Monoclinic Pb4SnGeBr12 from first principles

This crystal was derived from Pb2SnBr6 (R-3m; itself a constructed crystal) by replacing 50% of the Sn by Ge in an ordered pattern.

Our DFT code relaxed the cell in r2SCAN+rVV10, with our DFT code's soft PAW datasets, plane waves to 500 eV, Gaussian smearing of 0.02 eV. That geometry also served for G0W0@r2SCAN (VASP).

Computing times, on virtual CPUs of a shared AMD EPYC server
Method | k-points | One run
r2SCAN+rVV10 (our DFT code) | 5×3×5 | 2.4 min on 2 CPUs
r2SCAN+rVV10 (VASP) | 5×3×5 | not given
r2SCAN-L (VASP) | 5×3×5 | not given
r2SCAN+rVV10+SOC (our DFT code) | 5×3×5 | 2.4 min on 8 CPUs
HSE06 (our DFT code) | 3×2×3 | 96 s on 2 CPUs
r2SCAN0+SOC (our DFT code) | 3×2×3 | 4.9 min on 16 CPUs
G0W0@r2SCAN (VASP) | 3×2×3 | not given
evGW0@r2SCAN (VASP) | 2×1×2 | not given
One run is the wall time to compute the 18-atom cell from scratch, at fixed geometry with those k-points, plus any analysis of its bands, orbitals and charges, which differs between methods.

The G0W0@r2SCAN gap is rough, as its basis and k-mesh aren't fully converged. Spin-orbit coupling is left out of the properties listed below, though the crystal holds Pb. The formation energy's elemental references include the Br2 molecule.

The crystal is monoclinic (C2/m). Its primitive cell in fractional coordinates:
a, b, c = 4.303, 7.479, 19.087 Å; α, β, γ = 93.77°, 96.47°, 90°
Br 0.1196 0.0362 0.2393
Br 0.619 0.54 0.238
Br 0.8804 0.9638 0.7607
Br 0.381 0.46 0.762
Br 0.2894 0.0956 0.5789
Br 0.7893 0.5984 0.5786
Br 0.7106 0.9044 0.4211
Br 0.2107 0.4016 0.4214
Br 0.4597 0.1375 0.9195
Br 0.9585 0.6706 0.9171
Br 0.5403 0.8625 0.0805
Br 0.0415 0.3294 0.0829
Ge 0 0 0
Sn 0.5 0.5 0
Pb 0.1651 0.7202 0.3302
Pb 0.6648 0.2208 0.3296
Pb 0.8349 0.2798 0.6698
Pb 0.3352 0.7792 0.6704

Method | Band gap (eV) | Formation energy (eV/atom) | Volume per atom (Å³)
r2SCAN+rVV10 | 2.17 | −1.101 | 33.84
G0W0@r2SCAN | 3.08 | n/a | n/a

In r2SCAN+rVV10 the gap is indirect; the valence edge is mainly Br p and Sn s; the conduction edge is mainly Ge p and Sn p. The self-consistent evGW0@r2SCAN in the program VASP gives a band gap of 3.23 eV.

At 0 K, rVV10 in our DFT code finds it unstable, with imaginary vibration at the zone centre (down to 56i cm⁻¹).